Relaxed structures from a DFT study of Nb on W's site at the 1/2⟨111⟩ screw dislocation in W (Im-3m)

They can include metastable forms and reference structures, such as a clean host or a free molecule. Learned potentials proposed many of the starting structures, and made any amorphous part.

The defect in the dipole's cell (NbW692), relaxed in PBEsol with the first 510 atoms held:
693
Lattice="27.0911 -24.573 1.3645 27.0911 24.573 -1.3645 0 0 8.1959" pbc="T T T"
W 27.739 21.22 -1.048
W 14.846 12.286 -0.56
W 38.057 12.286 -0.622
W 18.725 10.058 -0.394
W 18.725 14.513 -0.394
W 34.188 14.516 -0.444
W 18.73 5.598 -0.292
W 22.596 7.825 -0.271
W 30.321 7.82 -0.297
W 26.46 10.053 -0.285
W 22.595 12.285 -0.315
W 30.324 12.285 -0.341
W 26.46 14.517 -0.285
W 22.596 16.746 -0.27
W 30.321 16.75 -0.297
W 26.457 5.587 -0.202
W 26.457 18.983 -0.201
W 30.312 21.222 -0.164
W 18.73 1.13 -0.056
W 9.648 3.382 -0.082
W 22.593 3.359 -0.137
W 26.447 1.117 -0.048
W 26.448 23.455 -0.047
W 9.663 7.834 0.073
W 18.719 -3.354 0.215
W 14.889 -1.138 0.218
W 13.558 5.616 0.33
W 13.552 10.061 0.293
W 4.501 -1.111 0.377
W 50.966 -1.122 0.412
W 36.767 14.515 0.355
W 14.84 -5.6 0.491
W 8.349 1.134 0.536
W 17.436 7.83 0.506
W 17.432 12.285 0.46
W 32.9 12.285 0.502
W 32.897 16.749 0.546
W 38.052 -10.062 0.614
W 4.494 3.365 0.618
W 21.306 10.056 0.584
W 29.036 10.053 0.603
W 25.172 12.285 0.616
W 21.306 14.514 0.584
W 29.035 14.518 0.603
W 13.577 1.143 0.677
W 17.444 3.369 0.681
W 21.307 5.595 0.679
W 29.031 5.586 0.688
W 25.172 7.822 0.658
W 25.172 16.748 0.659
W 21.307 18.976 0.68
W 29.031 18.985 0.689
W 10.966 -7.831 0.756
W 10.956 -3.378 0.835
W 25.167 3.355 0.781
W 25.166 21.217 0.783
W 21.302 1.125 0.865
W 8.365 5.604 0.854
W 7.092 -5.594 1.009
W 29.011 -3.359 1.044
W 17.446 -1.116 1.026
W 25.157 -1.118 0.955
W 25.147 -18.984 1.107
W 25.147 -5.588 1.108
W 21.292 -3.351 1.072
W 12.257 3.415 1.137
W 12.257 7.837 1.137
W 32.874 -18.973 1.198
W 21.283 -16.751 1.203
W 29.008 -16.746 1.177
W 25.144 -14.517 1.191
W 21.28 -12.286 1.248
W 29.009 -12.286 1.222
W 25.144 -10.054 1.192
W 21.283 -7.821 1.204
W 29.009 -7.825 1.177
W 49.684 -3.36 1.23
W 7.067 -1.116 1.246
W 32.879 -14.514 1.3
W 32.879 -10.059 1.301
W 17.422 -5.593 1.263
W 16.141 10.059 1.327
W 35.477 12.286 1.317
W 16.141 14.512 1.328
W 17.416 -10.056 1.35
W 13.556 -3.378 1.437
W 3.211 1.126 1.408
W 16.149 5.603 1.419
W 35.476 16.746 1.351
W 13.547 -12.287 1.528
W 36.758 -12.287 1.467
W 13.547 -7.831 1.515
W 20.017 7.828 1.501
W 23.884 10.054 1.53
W 31.611 10.053 1.461
W 20.015 12.285 1.454
W 27.748 12.285 1.518
W 23.884 14.516 1.531
W 31.611 14.518 1.461
W 20.017 16.743 1.502
W 10.935 1.141 1.594
W 7.069 3.37 1.591
W 23.882 5.591 1.617
W 27.747 7.82 1.56
W 27.747 16.75 1.561
W 23.882 18.98 1.618
W 31.605 18.983 1.552
W 40.643 -10.062 1.658
W 16.163 1.133 1.737
W 20.019 3.365 1.655
W 27.739 3.351 1.683
W 27.739 21.22 1.684
W 9.673 -5.6 1.781
W 23.876 1.121 1.778
W 27.728 -23.452 1.859
W 20.012 -1.111 1.896
W 27.729 -1.121 1.861
W 10.956 5.617 1.943
W 23.865 -21.221 1.955
W 27.721 -18.98 2.021
W 27.722 -5.591 2.021
W 23.865 -3.352 1.955
W 23.857 -16.751 2.078
W 31.587 -16.744 2.137
W 27.72 -14.516 2.108
W 23.856 -12.286 2.12
W 27.72 -10.055 2.108
W 23.857 -7.821 2.079
W 31.587 -7.828 2.138
W 19.999 -5.588 2.088
W 5.793 -3.355 2.058
W 16.145 -3.365 2.138
W 9.624 -1.138 2.056
W 38.057 12.286 2.11
W 19.993 -14.518 2.177
W 31.589 -12.286 2.185
W 19.993 -10.054 2.177
W 1.929 -1.114 2.218
W 14.85 7.834 2.201
W 14.846 12.286 2.172
W 35.463 -14.513 2.311
W 16.127 -12.286 2.321
W 35.463 -10.06 2.311
W 16.128 -7.826 2.288
W 5.783 1.13 2.329
W 52.247 1.117 2.321
W 18.725 10.058 2.338
W 18.725 14.513 2.338
W 34.188 14.516 2.288
W 14.865 3.382 2.354
W 18.73 5.598 2.44
W 30.321 7.82 2.435
W 26.46 10.053 2.447
W 22.595 12.285 2.417
W 30.324 12.285 2.391
W 26.46 14.517 2.447
W 30.321 16.75 2.435
W 39.348 -12.287 2.501
W 12.256 -10.059 2.502
W 12.257 -5.603 2.502
W 12.258 -1.144 2.499
W 26.457 5.587 2.53
W 22.596 7.825 2.461
W 22.596 16.746 2.462
W 26.457 18.983 2.531
W 9.648 3.382 2.65
W 22.593 3.359 2.595
W 30.312 21.222 2.568
W 18.73 1.13 2.676
W 26.447 1.117 2.684
W 26.448 23.455 2.685
W 22.584 -1.114 2.787
W 9.663 7.834 2.805
W 26.437 -21.217 2.856
W 8.368 -3.366 2.867
W 18.719 -3.354 2.947
W 26.438 -3.355 2.857
W 22.573 -18.986 2.95
W 30.297 -18.976 2.959
W 26.432 -16.749 2.979
W 22.568 -14.518 3.035
W 26.432 -12.285 3.023
W 22.568 -10.053 3.035
W 26.432 -7.823 2.98
W 22.573 -5.587 2.95
W 30.297 -5.596 2.959
W 14.889 -1.138 2.95
W 13.552 10.061 3.025
W 34.168 -16.743 3.132
W 30.298 -14.515 3.054
W 18.704 -12.286 3.137
W 30.298 -10.057 3.055
W 18.707 -7.823 3.093
W 4.501 -1.111 3.109
W 50.966 -1.122 3.144
W 13.558 5.616 3.062
W 36.767 14.515 3.087
W 34.172 -12.286 3.178
W 14.84 -5.6 3.223
W 17.436 7.83 3.238
W 17.432 12.285 3.192
W 32.9 12.285 3.234
W 38.052 -14.512 3.345
W 14.837 -10.058 3.283
W 38.052 -10.062 3.346
W 8.349 1.134 3.268
W 21.306 10.056 3.316
W 29.036 10.053 3.335
W 25.172 12.285 3.348
W 21.306 14.514 3.316
W 29.035 14.518 3.335
W 32.897 16.749 3.278
W 13.577 1.143 3.409
W 4.494 3.365 3.35
W 17.444 3.369 3.413
W 21.307 5.595 3.411
W 29.031 5.586 3.42
W 25.172 7.822 3.39
W 25.172 16.748 3.391
W 21.307 18.976 3.412
W 29.031 18.985 3.421
W 10.966 -7.831 3.488
W 25.167 3.355 3.513
W 25.166 21.217 3.515
W 10.956 -3.378 3.567
W 21.302 1.125 3.597
W 8.365 5.604 3.586
W 7.092 -5.594 3.741
W 25.157 -1.118 3.687
W 29.011 -21.213 3.774
W 25.147 -18.984 3.839
W 25.147 -5.588 3.84
W 21.292 -3.351 3.804
W 29.011 -3.359 3.776
W 17.446 -1.116 3.758
W 32.874 -18.973 3.93
W 21.283 -16.751 3.935
W 29.008 -16.746 3.909
W 25.144 -14.517 3.923
W 25.144 -10.054 3.924
W 21.283 -7.821 3.936
W 29.009 -7.825 3.909
W 12.257 3.415 3.869
W 12.257 7.837 3.869
W 32.879 -14.514 4.032
W 21.28 -12.286 3.98
W 29.009 -12.286 3.954
W 32.879 -10.059 4.033
W 17.422 -5.593 3.995
W 49.684 -3.36 3.962
W 7.067 -1.116 3.978
W 35.477 12.286 4.049
W 17.416 -10.056 4.082
W 3.211 1.126 4.14
W 16.141 10.059 4.059
W 16.141 14.512 4.06
W 35.476 16.746 4.083
W 36.758 -12.287 4.199
W 13.547 -7.831 4.247
W 13.556 -3.378 4.169
W 16.149 5.603 4.151
W 20.017 7.828 4.233
W 31.611 10.053 4.193
W 20.015 12.285 4.186
W 31.611 14.518 4.193
W 20.017 16.743 4.234
W 13.547 -12.287 4.26
W 10.935 1.141 4.326
W 7.069 3.37 4.323
W 23.882 5.591 4.349
W 27.747 7.82 4.292
W 23.884 10.054 4.262
W 27.748 12.285 4.25
W 23.884 14.516 4.263
W 27.747 16.75 4.293
W 31.605 18.983 4.283
W 40.643 -10.062 4.39
W 20.019 3.365 4.387
W 27.739 3.351 4.415
W 23.882 18.98 4.35
W 27.739 21.22 4.416
W 9.673 -5.6 4.513
W 16.163 1.133 4.469
W 23.876 1.121 4.51
W 27.728 -23.452 4.591
W 20.012 -1.111 4.628
W 27.729 -1.121 4.593
W 23.865 -21.221 4.687
W 23.865 -3.352 4.687
W 10.956 5.617 4.675
W 27.721 -18.98 4.753
W 23.857 -16.751 4.81
W 27.72 -14.516 4.84
W 27.72 -10.055 4.84
W 23.857 -7.821 4.811
W 19.999 -5.588 4.82
W 27.722 -5.591 4.753
W 5.793 -3.355 4.79
W 9.624 -1.138 4.788
W 38.057 12.286 4.842
W 31.587 -16.744 4.869
W 19.993 -14.518 4.909
W 23.856 -12.286 4.852
W 31.589 -12.286 4.917
W 19.993 -10.054 4.909
W 31.587 -7.828 4.87
W 16.145 -3.365 4.87
W 14.85 7.834 4.933
W 14.846 12.286 4.904
W 35.463 -14.513 5.043
W 35.463 -10.06 5.043
W 16.128 -7.827 5.02
W 1.929 -1.114 4.95
W 34.188 14.516 5.02
W 16.127 -12.286 5.053
W 5.783 1.13 5.061
W 52.247 1.117 5.053
W 14.865 3.382 5.086
W 18.725 10.058 5.07
W 22.595 12.285 5.149
W 30.324 12.285 5.123
W 18.725 14.513 5.07
W 39.348 -12.287 5.233
W 12.256 -10.059 5.234
W 12.257 -5.603 5.234
W 12.258 -1.144 5.231
W 18.73 5.598 5.172
W 22.596 7.825 5.193
W 30.321 7.82 5.167
W 26.46 10.053 5.179
W 26.46 14.517 5.179
W 22.596 16.746 5.194
W 30.321 16.75 5.167
W 22.593 3.359 5.327
W 26.457 5.587 5.262
W 26.457 18.983 5.263
W 30.312 21.222 5.3
W 18.73 1.13 5.408
W 26.447 1.117 5.416
W 9.648 3.382 5.382
W 26.448 23.455 5.417
W 22.584 -1.114 5.519
W 9.663 7.834 5.537
W 26.437 -21.217 5.588
W 8.368 -3.366 5.599
W 26.438 -3.355 5.589
W 22.573 -18.986 5.682
W 30.297 -18.976 5.691
W 26.432 -16.749 5.711
W 26.432 -7.823 5.712
W 22.573 -5.587 5.682
W 30.297 -5.596 5.691
W 18.719 -3.354 5.679
W 14.889 -1.138 5.682
W 22.568 -14.518 5.767
W 30.298 -14.515 5.786
W 26.432 -12.285 5.755
W 22.568 -10.053 5.767
W 30.298 -10.057 5.786
W 18.707 -7.823 5.825
W 4.501 -1.111 5.841
W 13.558 5.616 5.794
W 13.552 10.061 5.757
W 36.767 14.515 5.819
W 34.168 -16.743 5.864
W 18.704 -12.286 5.869
W 34.172 -12.286 5.91
W 50.966 -1.122 5.876
W 17.432 12.285 5.924
W 14.837 -10.058 6.015
W 14.84 -5.6 5.955
W 8.349 1.134 6
W 17.436 7.83 5.97
W 21.306 10.056 6.048
W 32.9 12.285 5.966
W 21.306 14.514 6.048
W 32.897 16.749 6.01
W 38.052 -14.512 6.077
W 38.052 -10.062 6.078
W 13.577 1.143 6.141
W 4.494 3.365 6.082
W 17.444 3.369 6.145
W 21.307 5.595 6.143
W 25.172 7.822 6.122
W 29.036 10.053 6.067
W 25.172 12.285 6.08
W 29.035 14.518 6.067
W 25.172 16.748 6.123
W 21.307 18.976 6.144
W 10.966 -7.831 6.22
W 25.167 3.355 6.245
W 29.031 5.586 6.152
W 29.031 18.985 6.153
W 25.166 21.217 6.247
W 10.956 -3.378 6.299
W 21.302 1.125 6.329
W 8.365 5.604 6.318
W 25.157 -1.118 6.419
W 29.011 -21.213 6.506
W 7.092 -5.594 6.473
W 21.292 -3.351 6.536
W 29.011 -3.359 6.508
W 17.446 -1.116 6.49
W 25.147 -18.984 6.571
W 29.008 -16.746 6.641
W 29.009 -7.825 6.641
W 25.147 -5.588 6.572
W 12.257 3.415 6.601
W 12.257 7.837 6.601
W 32.874 -18.973 6.662
W 21.283 -16.751 6.667
W 25.144 -14.517 6.655
W 21.28 -12.286 6.712
W 29.009 -12.286 6.686
W 25.144 -10.054 6.655
W 21.283 -7.821 6.668
W 17.422 -5.593 6.727
W 49.684 -3.36 6.693
W 7.067 -1.116 6.71
W 32.879 -14.514 6.764
W 17.416 -10.056 6.814
W 32.879 -10.059 6.765
W 16.141 10.059 6.791
W 35.477 12.286 6.781
W 16.141 14.512 6.792
W 35.476 16.746 6.815
W 36.758 -12.287 6.931
W 13.556 -3.378 6.901
W 3.211 1.126 6.872
W 16.149 5.603 6.883
W 31.611 10.053 6.925
W 20.015 12.285 6.918
W 31.611 14.518 6.926
W 13.547 -12.287 6.992
W 13.547 -7.831 6.979
W 20.017 7.828 6.965
W 27.747 7.82 7.024
W 23.884 10.054 6.994
W 27.748 12.285 6.982
W 23.884 14.516 6.995
W 20.017 16.743 6.966
W 27.747 16.75 7.025
W 31.605 18.983 7.016
W 40.643 -10.062 7.122
W 10.935 1.141 7.058
W 7.069 3.37 7.055
W 20.019 3.365 7.119
W 27.739 3.351 7.147
W 23.882 5.591 7.081
W 23.882 18.98 7.082
W 9.673 -5.6 7.245
W 16.163 1.133 7.201
W 23.876 1.121 7.242
W 27.728 -23.452 7.323
W 27.729 -1.121 7.325
W 23.865 -21.221 7.419
W 23.865 -3.352 7.419
W 20.012 -1.111 7.36
W 10.956 5.617 7.407
W 27.721 -18.98 7.485
W 23.857 -16.751 7.542
W 23.857 -7.821 7.543
W 27.722 -5.591 7.485
W 5.793 -3.355 7.522
W 9.624 -1.138 7.52
W 31.587 -16.744 7.601
W 19.993 -14.518 7.641
W 27.72 -14.516 7.572
W 23.856 -12.286 7.584
W 31.589 -12.286 7.649
W 19.993 -10.054 7.641
W 27.72 -10.055 7.572
W 31.587 -7.828 7.602
W 19.999 -5.588 7.552
W 16.145 -3.365 7.602
W 1.929 -1.114 7.682
W 14.85 7.834 7.665
W 35.463 -14.513 7.775
W 16.127 -12.286 7.785
W 35.463 -10.06 7.775
W 16.128 -7.827 7.752
W 5.783 1.13 7.793
W 52.247 1.117 7.785
W 14.865 3.382 7.819
W 39.348 -12.287 7.966
W 12.256 -10.059 7.966
W 12.257 -5.603 7.966
W 12.258 -1.144 7.963
W 26.437 -21.217 8.32
W 8.368 -3.366 8.331
W 26.438 -3.355 8.321
W 22.584 -1.114 8.251
W 22.573 -18.986 8.414
W 30.297 -18.976 8.423
W 26.432 -16.749 8.443
W 26.432 -7.823 8.444
W 22.573 -5.587 8.414
W 30.297 -5.596 8.423
W 22.568 -14.518 8.499
W 30.298 -14.515 8.518
W 26.432 -12.285 8.487
W 22.568 -10.053 8.499
W 30.298 -10.057 8.519
W 34.168 -16.743 8.596
W 18.704 -12.286 8.601
W 34.172 -12.286 8.642
W 18.707 -7.823 8.557
W 14.837 -10.058 8.748
W 38.052 -14.512 8.809
W 29.011 -21.213 9.238
W 34.188 10.056 -0.443
W 30.312 3.351 -0.164
W 44.513 5.594 -0.102
W 40.655 3.388 0.068
W 34.158 -3.372 0.228
W 38.017 -1.163 0.232
W 40.638 7.833 0.152
W 47.111 -3.366 0.289
W 43.257 -1.138 0.368
W 36.763 5.604 0.414
W 36.767 10.059 0.356
W 47.103 1.111 0.53
W 32.897 7.823 0.546
W 38.045 -5.62 0.577
W 36.697 1.138 0.685
W 32.884 3.354 0.694
W 47.09 5.589 0.723
W 41.942 -7.836 0.835
W 43.239 3.368 0.773
W 29.02 1.113 0.853
W 43.22 7.827 0.923
W 41.959 -3.387 0.99
W 32.873 -1.132 0.966
W 45.822 -5.601 1.074
Nb 39.345 1.135 1.143
W 39.348 5.609 1.138
W 39.348 10.06 1.138
W 32.873 -5.6 1.2
W 36.736 -3.388 1.286
W 45.822 -1.132 1.309
W 17.417 -14.515 1.351
W 36.753 -7.835 1.439
W 49.675 1.114 1.421
W 35.476 7.827 1.351
W 35.455 3.368 1.502
W 41.999 1.137 1.587
W 45.811 3.354 1.581
W 31.605 5.588 1.552
W 40.65 -5.621 1.698
W 31.592 1.111 1.745
W 44.527 -7.832 1.871
W 35.439 -1.137 1.908
W 41.933 5.604 1.862
W 41.929 10.059 1.919
W 31.584 -3.366 1.985
W 44.537 -3.372 2.048
W 40.68 -1.16 2.047
W 38.057 7.833 2.124
W 35.454 -5.605 2.22
W 48.393 -1.127 2.231
W 38.04 3.389 2.208
W 34.187 10.056 2.289
W 44.537 1.115 2.391
W 48.384 3.351 2.438
W 34.182 5.594 2.377
W 39.347 -7.84 2.502
W 39.346 -3.423 2.503
W 34.156 1.114 2.617
W 30.312 3.35 2.568
W 44.513 5.594 2.63
W 43.241 -5.606 2.787
W 30.302 -1.126 2.775
W 40.647 3.385 2.807
W 40.639 7.833 2.883
W 34.159 -3.371 2.96
W 47.111 -3.366 3.022
W 38.028 -1.151 2.967
W 18.708 -16.749 3.093
W 34.168 -7.831 3.134
W 43.26 -1.138 3.105
W 36.765 5.601 3.146
W 36.767 10.059 3.087
W 38.046 -5.619 3.31
W 47.104 1.111 3.262
W 32.897 7.823 3.278
W 36.718 1.139 3.417
W 32.884 3.354 3.426
W 43.237 3.368 3.507
W 47.091 5.589 3.455
W 41.942 -7.836 3.568
W 29.02 1.113 3.585
W 41.959 -3.386 3.724
W 32.873 -1.131 3.698
W 43.22 7.829 3.656
W 45.822 -5.602 3.806
W 32.873 -5.6 3.932
W 39.335 1.146 3.906
W 39.349 5.611 3.872
W 39.348 10.06 3.87
W 36.738 -3.385 4.018
W 45.822 -1.131 4.041
W 17.417 -14.516 4.083
W 35.476 7.829 4.083
W 36.754 -7.835 4.171
W 49.675 1.114 4.153
W 35.458 3.365 4.234
W 41.977 1.138 4.314
W 45.811 3.354 4.313
W 31.605 5.588 4.284
W 40.649 -5.619 4.429
W 31.591 1.11 4.477
W 44.528 -7.832 4.603
W 35.44 -1.135 4.638
W 41.933 5.604 4.592
W 31.585 -3.365 4.717
W 41.929 10.059 4.651
W 44.537 -3.372 4.781
W 40.672 -1.147 4.775
W 38.045 3.387 4.935
W 38.057 7.834 4.855
W 35.455 -5.604 4.952
W 48.394 -1.127 4.963
W 34.188 10.056 5.021
W 44.536 1.116 5.124
W 34.182 5.593 5.108
W 39.348 -7.839 5.234
W 39.348 -3.418 5.236
W 48.383 3.351 5.17
W 34.159 1.115 5.348
W 30.312 3.351 5.3
W 44.513 5.594 5.363
W 43.24 -5.605 5.519
W 30.302 -1.126 5.507
W 40.65 3.386 5.536
W 40.639 7.834 5.617
W 34.159 -3.371 5.691
W 38.024 -1.15 5.701
W 18.708 -16.749 5.825
W 47.11 -3.366 5.753
W 43.256 -1.135 5.834
W 36.767 10.059 5.82
W 34.167 -7.832 5.866
W 36.763 5.604 5.879
W 38.046 -5.619 6.042
W 47.104 1.11 5.993
W 32.897 7.823 6.01
W 36.718 1.139 6.155
W 32.884 3.353 6.158
W 43.237 3.365 6.236
W 47.09 5.589 6.187
W 41.942 -7.836 6.299
W 29.02 1.113 6.317
W 32.874 -1.131 6.43
W 43.22 7.829 6.388
W 45.822 -5.601 6.538
W 41.957 -3.385 6.455
W 39.356 1.146 6.575
W 39.346 5.611 6.6
W 39.348 10.06 6.601
W 32.873 -5.6 6.664
W 36.737 -3.386 6.748
W 17.417 -14.516 6.815
W 45.822 -1.131 6.773
W 35.476 7.828 6.815
W 36.754 -7.835 6.902
W 49.675 1.114 6.885
W 35.458 3.368 6.964
W 45.811 3.354 7.045
W 31.605 5.588 7.016
W 41.977 1.138 7.051
W 40.65 -5.62 7.161
W 31.591 1.111 7.208
W 44.527 -7.832 7.335
W 41.93 5.6 7.325
W 31.584 -3.366 7.449
W 35.437 -1.138 7.367
W 41.929 10.059 7.383
W 44.536 -3.371 7.512
W 40.668 -1.148 7.509
W 38.057 7.834 7.588
W 35.454 -5.606 7.684
W 48.393 -1.127 7.695
W 38.048 3.385 7.665
W 34.182 5.593 7.841
W 44.539 1.115 7.854
W 48.383 3.351 7.902
W 39.348 -7.839 7.966
W 39.349 -3.424 7.968
W 34.158 1.114 8.08
W 30.302 -1.126 8.239
W 43.241 -5.606 8.251
W 18.708 -16.749 8.557
W 34.168 -7.831 8.598
